Relaxed structures from a DFT study of an adatom of In on free-standing monolayer 1T-SnS2

They can include metastable forms and reference structures, such as a clean host or a free molecule. Learned potentials proposed many of the starting structures, and made any amorphous part.

A slab (InS72Sn36, charge -2, net moment 1 μB), relaxed in r2SCAN+rVV10:
109
Lattice="21.931 0 0 -10.9655 18.9928 0 0 0 19" pbc="T T F"
S 9.131 13.7 7.048
S 7.299 16.872 7.048
S 10.99 16.887 7.042
S 9.146 1.049 7.089
S 1.832 1.061 7.052
S 5.537 1.073 7.061
S 12.806 1.059 7.091
S 16.415 1.07 7.06
S 20.121 1.073 7.054
S 0.001 4.211 7.082
S 3.677 4.228 7.077
S 7.32 4.214 7.079
S 10.985 4.222 7.089
S 14.621 4.219 7.092
S 18.287 4.231 7.089
S -1.831 7.388 7.101
S 1.845 7.394 7.09
S 5.48 7.382 7.078
S 9.159 7.382 7.08
S 12.8 7.376 7.092
S 16.47 7.393 7.105
S -3.65 10.543 7.112
S 3.652 10.542 7.086
S 7.327 10.548 7.074
S 10.974 10.505 7.059
S 14.643 10.548 7.1
S 0.012 10.556 7.104
S -5.483 13.711 7.104
S -1.808 13.718 7.111
S 1.82 13.711 7.096
S 5.503 13.721 7.079
S 12.829 13.709 7.065
S -7.291 16.866 7.062
S -3.631 16.883 7.097
S 0.001 16.87 7.099
S 3.663 16.887 7.084
Sn 0.01 0.022 8.474
Sn 3.714 0.026 8.509
Sn 18.238 0.023 8.505
Sn 1.843 3.172 8.547
Sn 5.5 3.174 8.547
Sn 5.489 9.493 8.549
Sn 9.142 9.482 8.546
Sn 10.974 12.603 8.507
Sn 7.314 12.651 8.542
Sn -9.108 15.813 8.482
Sn 5.482 15.824 8.546
Sn 9.126 15.812 8.468
Sn 7.334 -0.002 8.559
Sn -1.823 3.172 8.552
Sn 9.15 3.164 8.558
Sn 12.8 3.164 8.564
Sn 16.451 3.173 8.558
Sn -3.645 6.331 8.572
Sn 0.01 6.329 8.562
Sn 3.664 6.332 8.551
Sn 7.319 6.329 8.55
Sn 10.975 6.325 8.56
Sn 14.631 6.328 8.572
Sn -5.47 9.492 8.58
Sn -1.817 9.494 8.579
Sn 1.836 9.495 8.564
Sn 12.809 9.482 8.562
Sn -7.296 12.65 8.569
Sn -3.645 12.659 8.585
Sn 0.01 12.658 8.577
Sn 3.664 12.659 8.558
Sn -5.463 15.825 8.568
Sn -1.815 15.823 8.577
Sn 1.835 15.823 8.566
Sn 0.01 18.989 8.567
Sn 3.652 18.991 8.554
S 0.003 2.08 10.001
S 3.676 2.123 10.014
S 7.311 2.106 10.022
S 10.98 2.117 10.035
S 14.624 2.101 10.027
S 18.29 2.118 10.018
S -1.828 5.259 10.035
S 1.853 5.27 10.028
S 5.483 5.267 10.021
S 9.155 5.276 10.027
S 12.789 5.267 10.036
S 16.467 5.27 10.04
S -3.651 8.431 10.05
S 0.02 8.442 10.041
S 3.66 8.433 10.026
S 7.327 8.445 10.021
S 10.963 8.435 10.024
S 14.63 8.444 10.045
S 1.833 11.598 10.037
S 5.51 11.606 10.024
S 9.131 11.591 10.01
S 12.81 11.601 10.026
S -7.332 14.778 10.017
S 0.006 14.765 10.045
S 3.679 14.781 10.031
S 7.329 14.773 9.997
S 10.981 14.813 9.998
S -9.173 17.914 9.997
S -5.458 17.944 10.026
S -1.829 17.935 10.04
S 1.85 17.94 10.036
S 5.476 17.928 10.013
S 9.19 17.92 9.994
S -5.493 11.599 10.052
S -1.807 11.605 10.053
S -3.643 14.784 10.052
In 10.966 16.877 11.958

A slab (InS72Sn36, charge +2, net moment 1 μB), relaxed in HSE06:
109
Lattice="21.9573 0 0 -10.9787 19.0156 0 0 0 19" pbc="T T F"
S 1.825 1.078 6.915
S 5.491 1.076 6.917
S 9.153 1.083 6.922
S 12.81 1.078 6.926
S 16.471 1.078 6.921
S 20.127 1.056 6.909
S 0.017 4.211 6.917
S 3.685 4.24 6.924
S 14.612 4.24 6.93
S 18.28 4.211 6.918
S -1.83 7.377 6.899
S 1.847 7.385 6.92
S 16.449 7.384 6.922
S 14.616 10.549 6.919
S -3.672 10.554 6.881
S 0.013 10.555 6.882
S 3.683 10.553 6.924
S -5.503 13.726 6.878
S -1.828 13.734 6.868
S 1.847 13.729 6.886
S 5.508 13.724 6.925
S 9.148 13.704 6.927
S 12.791 13.722 6.917
S -7.334 16.911 6.894
S -3.659 16.918 6.879
S 0.005 16.919 6.886
S 3.676 16.912 6.905
S 7.339 16.895 6.921
S 10.957 16.895 6.916
S 7.328 4.239 6.96
S 10.975 4.239 6.963
S 5.505 7.395 6.96
S 9.15 7.395 6.984
S 12.794 7.392 6.962
S 7.328 10.553 6.962
S 10.97 10.551 6.96
Sn 3.671 0 8.349
Sn -1.83 3.182 8.331
Sn -1.828 9.516 8.32
Sn -3.654 12.679 8.321
Sn -0.002 12.679 8.322
Sn -9.143 15.837 8.349
Sn -5.48 15.842 8.314
Sn -1.828 15.842 8.322
Sn 1.824 15.842 8.327
Sn -10.967 19.009 8.329
Sn 7.308 19.009 8.333
Sn 14.628 -0.001 8.361
Sn 1.872 3.194 8.356
Sn 5.507 3.175 8.398
Sn 9.148 3.173 8.415
Sn 12.79 3.175 8.411
Sn 16.427 3.192 8.359
Sn -3.663 6.348 8.354
Sn 0.006 6.348 8.355
Sn 7.325 6.342 8.434
Sn 10.97 6.343 8.439
Sn 3.673 6.351 8.401
Sn 14.624 6.351 8.407
Sn -5.49 9.516 8.357
Sn 1.832 9.515 8.357
Sn 5.492 9.506 8.416
Sn 9.148 9.499 8.436
Sn 12.805 9.506 8.413
Sn -7.312 12.671 8.352
Sn 3.655 12.672 8.362
Sn 7.315 12.658 8.408
Sn 10.982 12.658 8.401
Sn 5.484 15.837 8.361
Sn 9.149 15.798 8.359
Sn -3.652 19.013 8.352
Sn -0.006 19.013 8.363
S -0.023 2.099 9.823
S 3.649 2.105 9.822
S 7.314 2.089 9.844
S 10.979 2.091 9.849
S 14.651 2.107 9.83
S 18.322 2.1 9.825
S -1.83 5.269 9.804
S 1.819 5.275 9.825
S 16.48 5.276 9.827
S -3.648 8.454 9.803
S -0.013 8.454 9.803
S 3.638 8.459 9.846
S 14.659 8.462 9.846
S -5.475 11.631 9.797
S -1.83 11.621 9.775
S 1.814 11.628 9.802
S 5.472 11.632 9.849
S 12.828 11.635 9.844
S -7.31 14.799 9.799
S -3.661 14.79 9.773
S -0.001 14.789 9.778
S 3.652 14.798 9.808
S 7.321 14.803 9.829
S 10.981 14.803 9.824
S -5.494 17.946 9.799
S -1.833 17.941 9.8
S 1.833 17.948 9.808
S -9.158 17.964 9.8
S 5.502 17.966 9.809
S 9.151 17.987 9.824
S 5.48 5.275 9.861
S 9.147 5.271 9.883
S 12.817 5.278 9.868
S 7.31 8.455 9.883
S 10.988 8.458 9.884
S 9.151 11.631 9.865
In 20.129 1.057 12.132

A slab (InS72Sn36, charge +1), relaxed in HSE06:
109
Lattice="21.9573 0 0 -10.9787 19.0156 0 0 0 19" pbc="T T F"
S 3.677 4.237 6.945
S 10.973 4.228 6.947
S 14.619 4.237 6.938
S 9.147 7.396 6.947
S 12.804 7.399 6.947
S 10.978 10.562 6.95
S 9.148 13.714 6.943
S 1.824 1.074 6.97
S 5.483 1.06 6.962
S 9.147 1.059 6.955
S 12.811 1.06 6.956
S 16.473 1.073 6.964
S 20.127 1.057 6.964
S 0.012 4.214 6.968
S 7.32 4.228 6.951
S 18.286 4.214 6.965
S -1.83 7.382 6.964
S 1.83 7.391 6.96
S 5.491 7.398 6.952
S 16.467 7.391 6.956
S -3.66 10.561 6.955
S 0 10.56 6.956
S 3.66 10.564 6.956
S 7.317 10.561 6.95
S 14.636 10.565 6.954
S -5.495 13.738 6.957
S -1.831 13.734 6.953
S 1.833 13.736 6.956
S 5.493 13.736 6.958
S 12.803 13.737 6.961
S -7.332 16.911 6.968
S -3.666 16.906 6.958
S 0.003 16.906 6.955
S 3.671 16.91 6.962
S 7.335 16.899 6.966
S 10.961 16.9 6.969
Sn 3.672 0 8.418
Sn 7.322 0 8.408
Sn 10.973 0 8.404
Sn 14.624 0 8.411
Sn -1.831 3.187 8.381
Sn 1.879 3.199 8.39
Sn 5.506 3.175 8.406
Sn 9.148 3.172 8.403
Sn 12.79 3.175 8.399
Sn 16.417 3.199 8.383
Sn 7.322 6.342 8.402
Sn 10.973 6.342 8.398
Sn -3.667 6.351 8.412
Sn 0.005 6.352 8.415
Sn 3.671 6.352 8.406
Sn 14.624 6.352 8.399
Sn -5.492 9.513 8.404
Sn -1.831 9.513 8.407
Sn 1.83 9.513 8.407
Sn 5.489 9.508 8.405
Sn 9.148 9.504 8.401
Sn 12.806 9.508 8.402
Sn -7.317 12.675 8.407
Sn -3.659 12.679 8.404
Sn -0.002 12.679 8.403
Sn 3.655 12.675 8.406
Sn 7.313 12.66 8.404
Sn 10.982 12.66 8.404
Sn -9.143 15.836 8.417
Sn -5.486 15.845 8.411
Sn -1.831 15.846 8.404
Sn 1.825 15.845 8.406
Sn 5.481 15.836 8.413
Sn 9.148 15.79 8.388
Sn -10.965 19.008 8.384
Sn 7.303 19.008 8.38
S 12.807 5.283 9.849
S -0.022 2.103 9.872
S 3.654 2.121 9.86
S 7.319 2.113 9.859
S 10.978 2.113 9.855
S 14.641 2.12 9.853
S 18.315 2.103 9.869
S -1.832 5.267 9.856
S 1.831 5.277 9.859
S 5.489 5.284 9.855
S 9.149 5.283 9.853
S 16.463 5.276 9.853
S -3.661 8.451 9.86
S -0.002 8.452 9.862
S 3.658 8.453 9.859
S 7.319 8.452 9.854
S 10.978 8.452 9.852
S 14.638 8.452 9.855
S -5.489 11.621 9.857
S -1.831 11.622 9.856
S 1.827 11.623 9.857
S 5.487 11.622 9.858
S 9.148 11.62 9.854
S 12.808 11.621 9.858
S -7.32 14.791 9.864
S -3.659 14.79 9.857
S -0.001 14.791 9.856
S 3.659 14.792 9.861
S 7.325 14.792 9.857
S 10.969 14.791 9.858
S -9.164 17.968 9.86
S -5.49 17.96 9.865
S -1.83 17.959 9.857
S 1.83 17.96 9.86
S 5.501 17.968 9.855
S 9.146 17.983 9.871
In 20.121 1.058 12.062

A slab (InS72Sn36, net moment 1 μB), relaxed in HSE06:
109
Lattice="21.9573 0 0 -10.9787 19.0156 0 0 0 19" pbc="T T F"
S 1.889 1.09 6.971
S 5.504 1.072 7.02
S 9.163 1.062 7.046
S 12.797 1.062 7.046
S 16.455 1.072 7.021
S 20.07 1.09 6.971
S 0.001 4.218 7.042
S 3.681 4.231 7.02
S 7.333 4.234 7.038
S 10.98 4.221 7.046
S 14.626 4.234 7.038
S 18.279 4.231 7.021
S -1.819 7.4 7.049
S 1.821 7.4 7.049
S 5.501 7.404 7.046
S 9.145 7.398 7.046
S 12.814 7.398 7.045
S 16.459 7.404 7.046
S 10.98 10.55 7.038
S 7.318 10.552 7.046
S 14.642 10.551 7.046
S -5.479 13.74 7.048
S 5.482 13.74 7.049
S 9.156 13.714 7.021
S 12.803 13.714 7.021
S 10.98 16.836 6.971
S -7.326 16.908 7.042
S -3.659 16.893 7.048
S 3.661 16.893 7.049
S 7.328 16.908 7.042
S -3.659 10.565 7.055
S 0.001 10.558 7.056
S 3.661 10.565 7.055
S -1.835 13.738 7.056
S 1.837 13.738 7.057
S 0.001 16.903 7.055
Sn 0.001 0.001 8.293
Sn 3.694 0.02 8.45
Sn 7.332 0.002 8.494
Sn 10.98 0.001 8.502
Sn 14.628 0.002 8.494
Sn 18.265 0.02 8.451
Sn 1.865 3.19 8.45
Sn 5.512 3.183 8.479
Sn 9.156 3.172 8.498
Sn 12.804 3.172 8.498
Sn 16.447 3.183 8.479
Sn 20.095 3.189 8.451
Sn -3.665 6.348 8.494
Sn 0.001 6.347 8.499
Sn 3.667 6.348 8.494
Sn 7.325 6.343 8.498
Sn 10.98 6.339 8.501
Sn 14.634 6.343 8.498
Sn -5.489 9.508 8.502
Sn -1.829 9.511 8.506
Sn 1.831 9.511 8.506
Sn 5.491 9.508 8.503
Sn 9.149 9.502 8.498
Sn 12.81 9.502 8.498
Sn -7.313 12.667 8.494
Sn -3.657 12.677 8.506
Sn 0.001 12.678 8.509
Sn 3.659 12.677 8.506
Sn 7.315 12.667 8.494
Sn 10.98 12.652 8.479
Sn -5.481 15.843 8.499
Sn -1.827 15.846 8.506
Sn 1.829 15.846 8.506
Sn 5.483 15.843 8.5
Sn 9.15 15.808 8.451
Sn 12.809 15.808 8.45
S 0.001 2.089 9.888
S 3.654 2.11 9.916
S 7.316 2.124 9.945
S 14.643 2.124 9.945
S 18.305 2.11 9.916
S -1.821 5.26 9.937
S 1.823 5.26 9.937
S 5.498 5.274 9.945
S 16.461 5.274 9.945
S 9.161 11.619 9.945
S 12.798 11.619 9.945
S -7.334 14.808 9.937
S 7.336 14.808 9.937
S 10.98 14.798 9.916
S -9.169 17.972 9.888
S -5.512 17.965 9.937
S 5.514 17.965 9.937
S 9.171 17.972 9.888
S 10.98 2.113 9.953
S 9.143 5.279 9.952
S 12.817 5.279 9.952
S 0.001 8.448 9.957
S -3.659 8.456 9.955
S 3.661 8.456 9.955
S 7.32 8.452 9.953
S 10.98 8.46 9.952
S 14.639 8.452 9.953
S -5.485 11.619 9.955
S -1.836 11.617 9.961
S 1.838 11.617 9.961
S 5.487 11.619 9.955
S -3.662 14.793 9.957
S 0.001 14.799 9.961
S 3.664 14.793 9.958
S -1.825 17.958 9.955
S 1.827 17.958 9.955
In 0.002 0 12.029

A slab (InS72Sn36, charge -1), relaxed in HSE06:
109
Lattice="21.9573 0 0 -10.9787 19.0156 0 0 0 19" pbc="T T F"
S 1.843 1.032 7.017
S 16.456 1.032 7.018
S 5.5 1.059 7.047
S 12.8 1.058 7.048
S 20.128 1.057 7.008
S -0.014 4.248 7.016
S 18.313 4.249 7.017
S 3.707 4.252 7.024
S 14.593 4.252 7.024
S -1.829 7.382 7.045
S 1.837 7.402 7.046
S 16.462 7.402 7.046
S 5.487 13.725 7.048
S 9.149 13.681 7.024
S 12.812 13.725 7.046
S -7.33 16.909 7.046
S 3.672 16.91 7.048
S 7.292 16.905 7.018
S 11.006 16.905 7.017
S 9.15 1.041 7.056
S 7.316 4.234 7.052
S 10.983 4.233 7.052
S 5.495 7.387 7.052
S 9.149 7.395 7.055
S 12.804 7.388 7.051
S -3.671 10.576 7.057
S 0.013 10.576 7.057
S 3.647 10.573 7.055
S 7.328 10.564 7.052
S 10.97 10.564 7.051
S 14.652 10.573 7.054
S -5.485 13.717 7.057
S -1.829 13.734 7.063
S 1.827 13.718 7.059
S -3.642 16.908 7.058
S -0.015 16.908 7.059
Sn -1.829 3.192 8.423
Sn -10.958 19.005 8.424
Sn 7.3 19.005 8.424
Sn 3.671 0 8.493
Sn 7.323 -0.002 8.509
Sn 10.977 -0.002 8.51
Sn 14.628 0 8.495
Sn 1.876 3.196 8.455
Sn 5.503 3.17 8.5
Sn 9.15 3.169 8.511
Sn 12.796 3.17 8.5
Sn 16.422 3.196 8.455
Sn -3.665 6.349 8.492
Sn 0.006 6.348 8.493
Sn 3.667 6.35 8.5
Sn 7.322 6.34 8.509
Sn 10.977 6.34 8.508
Sn 14.632 6.35 8.499
Sn -5.489 9.512 8.507
Sn -1.829 9.51 8.507
Sn 1.83 9.511 8.508
Sn 5.489 9.508 8.51
Sn 9.149 9.505 8.509
Sn 12.809 9.509 8.509
Sn -7.316 12.676 8.507
Sn -3.658 12.678 8.514
Sn 0 12.678 8.515
Sn 3.657 12.676 8.509
Sn 7.314 12.666 8.5
Sn 10.985 12.666 8.499
Sn -9.143 15.837 8.493
Sn -5.487 15.846 8.508
Sn -1.829 15.846 8.515
Sn 1.829 15.846 8.509
Sn 5.485 15.837 8.495
Sn 9.15 15.794 8.455
S -0.051 2.084 9.927
S 3.685 2.103 9.945
S 14.614 2.104 9.946
S 18.348 2.085 9.926
S -1.83 5.264 9.927
S 1.834 5.309 9.945
S 16.464 5.309 9.944
S 7.299 14.774 9.946
S 11 14.774 9.945
S -9.163 17.968 9.928
S 5.507 17.969 9.929
S 9.15 18.018 9.927
S 7.306 2.108 9.962
S 10.992 2.109 9.962
S 5.488 5.281 9.953
S 9.15 5.298 9.964
S 12.811 5.282 9.953
S -3.674 8.438 9.959
S 0.015 8.438 9.959
S 3.649 8.442 9.961
S 7.333 8.444 9.963
S 10.967 8.444 9.963
S 14.65 8.443 9.96
S -5.489 11.621 9.964
S -1.83 11.632 9.967
S 1.83 11.621 9.965
S 5.492 11.635 9.962
S 9.15 11.623 9.953
S 12.807 11.635 9.96
S -7.338 14.784 9.96
S -3.649 14.784 9.967
S -0.009 14.784 9.968
S 3.679 14.784 9.961
S -5.493 17.979 9.96
S -1.829 17.96 9.966
S 1.835 17.979 9.962
In 20.13 1.058 11.992

A slab (InS72Sn36, charge +2, net moment 1 μB), relaxed in rev-vdW-DF2:
109
Lattice="22.0974 0 0 -11.0487 19.1369 0 0 0 19" pbc="T T F"
S 3.742 4.289 7.14
S 14.672 4.289 7.139
S 9.207 13.754 7.14
S 1.814 1.082 7.245
S 5.519 1.062 7.213
S 9.207 1.062 7.213
S 12.895 1.062 7.213
S 16.601 1.082 7.244
S 0.002 4.222 7.244
S 18.413 4.222 7.243
S 7.38 4.256 7.187
S 11.035 4.255 7.187
S -1.841 7.421 7.233
S 1.837 7.441 7.212
S 9.207 7.444 7.184
S 16.578 7.441 7.211
S 5.532 7.455 7.187
S 12.882 7.455 7.186
S -3.679 10.63 7.227
S -0.003 10.629 7.227
S 3.681 10.635 7.213
S 7.36 10.621 7.187
S 11.055 10.621 7.187
S 14.734 10.635 7.212
S -5.526 13.828 7.228
S -1.841 13.823 7.232
S 1.843 13.828 7.228
S 5.525 13.829 7.213
S 12.89 13.828 7.212
S -7.386 17.024 7.235
S -3.688 17.011 7.228
S 0.006 17.011 7.228
S 3.703 17.024 7.235
S 7.395 17.028 7.245
S 11.021 17.027 7.244
S 20.256 1.065 7.311
Sn 1.975 3.268 8.592
Sn 16.44 3.268 8.591
Sn 9.207 15.796 8.592
Sn 3.714 -0.001 8.717
Sn 14.702 -0.001 8.717
Sn -1.842 3.231 8.719
Sn 5.569 3.198 8.675
Sn 9.207 3.193 8.688
Sn 12.846 3.198 8.675
Sn -3.696 6.409 8.715
Sn 0.013 6.408 8.716
Sn 3.711 6.416 8.675
Sn 7.375 6.386 8.676
Sn 11.039 6.386 8.675
Sn 14.704 6.416 8.674
Sn -5.526 9.581 8.703
Sn -1.841 9.581 8.717
Sn 1.843 9.581 8.704
Sn 5.526 9.57 8.688
Sn 9.207 9.559 8.676
Sn 12.889 9.569 8.688
Sn 7.349 12.718 8.676
Sn 11.065 12.718 8.676
Sn -7.357 12.753 8.704
Sn -3.679 12.762 8.718
Sn -0.003 12.762 8.718
Sn 3.674 12.753 8.705
Sn -9.189 15.924 8.717
Sn -5.514 15.944 8.718
Sn -1.841 15.945 8.718
Sn 1.832 15.944 8.718
Sn 5.507 15.924 8.717
Sn -11.014 19.118 8.72
Sn -3.672 19.134 8.704
Sn -0.01 19.134 8.704
Sn 7.331 19.118 8.721
S 7.365 2.131 10.182
S 11.049 2.131 10.183
S 3.671 2.157 10.158
S 14.744 2.157 10.157
S -1.842 5.307 10.204
S 1.86 5.293 10.157
S 5.524 5.318 10.157
S 9.207 5.32 10.167
S 12.89 5.318 10.156
S 16.555 5.293 10.156
S -3.686 8.504 10.202
S 0.003 8.504 10.203
S 3.685 8.505 10.182
S 7.368 8.506 10.167
S 11.047 8.506 10.167
S 14.73 8.505 10.182
S -5.526 11.695 10.198
S -1.841 11.694 10.206
S 1.843 11.695 10.198
S 5.527 11.695 10.183
S 9.208 11.696 10.157
S 12.888 11.695 10.182
S -7.37 14.884 10.203
S -3.684 14.887 10.207
S 0.002 14.887 10.207
S 3.687 14.884 10.204
S 7.397 14.882 10.158
S 11.018 14.882 10.158
S -9.216 18.08 10.206
S -5.525 18.08 10.203
S -1.841 18.078 10.199
S 1.842 18.08 10.203
S 5.533 18.081 10.206
S -0.008 2.123 10.272
S 18.422 2.124 10.271
S 9.207 18.084 10.271
In 20.257 1.066 11.861

A slab (InS72Sn36, charge +1), relaxed in rev-vdW-DF2:
109
Lattice="22.0974 0 0 -11.0487 19.1369 0 0 0 19" pbc="T T F"
S 1.84 1.08 6.948
S 20.253 1.065 6.95
S 3.704 4.27 6.935
S 7.372 4.255 6.947
S 11.046 4.253 6.949
S 14.71 4.266 6.939
S 9.207 7.443 6.947
S 12.889 7.445 6.95
S 11.05 10.625 6.947
S 9.203 13.794 6.935
S 11.034 17.003 6.948
S 5.526 1.065 6.951
S 9.21 1.061 6.958
S 12.891 1.063 6.963
S 16.57 1.077 6.961
S 18.401 4.249 6.962
S 0.01 4.251 6.96
S -1.841 7.438 6.977
S 1.84 7.446 6.971
S 5.525 7.449 6.956
S 16.574 7.442 6.965
S -3.679 10.629 6.975
S 0 10.631 6.983
S 3.679 10.634 6.976
S 7.36 10.628 6.955
S 14.735 10.63 6.959
S -5.522 13.82 6.964
S -1.838 13.819 6.978
S 1.842 13.821 6.983
S 5.52 13.821 6.97
S 12.89 13.819 6.952
S -7.371 17.014 6.956
S -3.681 17.008 6.963
S 0.004 17.008 6.974
S 3.687 17.013 6.976
S 7.373 17.003 6.959
Sn 3.697 -0.001 8.435
Sn 7.371 -0.001 8.442
Sn -1.842 3.209 8.404
Sn 1.893 3.22 8.405
Sn 5.543 3.194 8.431
Sn 9.207 3.191 8.438
Sn 12.871 3.194 8.439
Sn 16.519 3.221 8.411
Sn 3.695 6.393 8.442
Sn 7.37 6.381 8.436
Sn 11.045 6.381 8.435
Sn 14.718 6.393 8.44
Sn 9.207 9.563 8.436
Sn 12.889 9.568 8.439
Sn 7.36 12.74 8.441
Sn 11.054 12.74 8.431
Sn -7.362 12.754 8.443
Sn -9.199 15.935 8.436
Sn -5.519 15.945 8.445
Sn 9.207 15.887 8.404
Sn -11.033 19.127 8.395
Sn 7.349 19.128 8.403
Sn 11.043 -0.001 8.451
Sn 14.716 -0.001 8.453
Sn -3.69 6.393 8.455
Sn 0.005 6.393 8.457
Sn -5.526 9.573 8.452
Sn -1.842 9.574 8.465
Sn 1.842 9.574 8.464
Sn 5.525 9.568 8.451
Sn -3.682 12.759 8.459
Sn -0.002 12.759 8.469
Sn 3.679 12.755 8.464
Sn -1.842 15.946 8.458
Sn 1.836 15.945 8.464
Sn 5.515 15.936 8.455
S -0.012 2.115 9.918
S 3.677 2.132 9.912
S 7.364 2.127 9.924
S 11.047 2.129 9.931
S 14.737 2.136 9.924
S 18.431 2.116 9.924
S -1.843 5.293 9.927
S 1.846 5.301 9.924
S 5.526 5.312 9.921
S 9.208 5.316 9.922
S 12.888 5.317 9.922
S 16.567 5.306 9.925
S -3.687 8.501 9.946
S 3.686 8.501 9.941
S 7.37 8.503 9.927
S 11.049 8.505 9.922
S 14.728 8.505 9.932
S -5.529 11.696 9.939
S 5.529 11.695 9.941
S 9.211 11.695 9.921
S 12.889 11.696 9.925
S -7.371 14.888 9.928
S -3.689 14.888 9.941
S 3.687 14.888 9.95
S 7.381 14.888 9.923
S 11.041 14.887 9.913
S -9.224 18.084 9.91
S -5.529 18.077 9.927
S -1.845 18.077 9.937
S 1.843 18.08 9.944
S 5.543 18.086 9.926
S 9.211 18.09 9.918
S -0.001 8.5 9.951
S -1.846 11.695 9.953
S 1.842 11.695 9.954
S -0.002 14.888 9.952
In 20.259 1.061 12.065

A slab (InS72Sn36, net moment 1 μB), relaxed in rev-vdW-DF2:
109
Lattice="22.0974 0 0 -11.0487 19.1369 0 0 0 19" pbc="T T F"
S 1.848 1.06 6.98
S 5.528 1.064 7.002
S 9.206 1.054 7.007
S 12.885 1.064 7.001
S 16.565 1.06 6.978
S 20.255 1.063 6.971
S 0.001 4.26 6.978
S 3.718 4.273 6.974
S 7.365 4.258 6.999
S 11.048 4.258 6.998
S 14.695 4.273 6.971
S 18.413 4.26 6.977
S -1.842 7.43 7.001
S 1.844 7.446 7
S 5.528 7.439 6.998
S 9.206 7.441 6.999
S 12.884 7.439 6.996
S 16.569 7.446 6.998
S -3.69 10.637 7.008
S 0.006 10.637 7.01
S 3.674 10.636 7.005
S 7.369 10.628 6.997
S 11.043 10.629 6.996
S 14.739 10.637 7.004
S -5.524 13.814 7.009
S -1.842 13.822 7.014
S 1.84 13.813 7.01
S 5.522 13.817 6.999
S 9.207 13.78 6.971
S 12.891 13.817 6.999
S -7.377 17.018 7.003
S -3.676 17.014 7.012
S -0.008 17.014 7.012
S 3.693 17.017 7.003
S 7.359 17.006 6.978
S 11.054 17.007 6.979
Sn -1.842 3.211 8.419
Sn 1.891 3.219 8.437
Sn 16.521 3.219 8.434
Sn 9.207 15.889 8.435
Sn -11.031 19.126 8.421
Sn 7.347 19.126 8.42
Sn 3.695 0 8.484
Sn 7.369 -0.002 8.495
Sn 11.044 -0.002 8.494
Sn 14.718 0 8.483
Sn 5.54 3.192 8.482
Sn 9.206 3.19 8.491
Sn 12.873 3.192 8.48
Sn -3.69 6.391 8.481
Sn 0.006 6.391 8.482
Sn 3.693 6.392 8.481
Sn 7.369 6.381 8.487
Sn 11.044 6.381 8.486
Sn 14.72 6.392 8.478
Sn -5.525 9.573 8.49
Sn -1.842 9.572 8.494
Sn 1.841 9.573 8.493
Sn 5.524 9.568 8.49
Sn 9.207 9.564 8.485
Sn 12.889 9.568 8.488
Sn 7.359 12.742 8.479
Sn 11.054 12.742 8.478
Sn -7.363 12.755 8.491
Sn -3.682 12.759 8.498
Sn -0.002 12.759 8.499
Sn 3.679 12.755 8.492
Sn -9.201 15.936 8.482
Sn -5.522 15.946 8.496
Sn -1.842 15.946 8.5
Sn 1.838 15.946 8.496
Sn 5.517 15.936 8.482
S -0.03 2.11 9.946
S 18.442 2.11 9.944
S 9.206 18.106 9.945
S 3.686 2.128 9.96
S 7.356 2.124 9.979
S 11.058 2.124 9.978
S 14.727 2.128 9.958
S -1.843 5.292 9.95
S 1.843 5.319 9.959
S 5.522 5.315 9.968
S 9.207 5.325 9.976
S 12.892 5.315 9.965
S 16.57 5.319 9.957
S -3.692 8.494 9.978
S 0.007 8.494 9.979
S 3.675 8.499 9.977
S 7.373 8.501 9.975
S 11.041 8.501 9.973
S 14.738 8.498 9.975
S -5.526 11.694 9.981
S -1.842 11.7 9.985
S 1.842 11.694 9.982
S 5.527 11.704 9.976
S 9.207 11.697 9.965
S 12.887 11.704 9.975
S -7.381 14.882 9.979
S -3.679 14.881 9.986
S -0.006 14.881 9.986
S 3.697 14.883 9.98
S 7.364 14.88 9.957
S 11.049 14.88 9.957
S -9.229 18.085 9.952
S -5.531 18.086 9.981
S -1.842 18.074 9.984
S 1.847 18.087 9.981
S 5.545 18.086 9.951
In 20.25 1.064 12.029
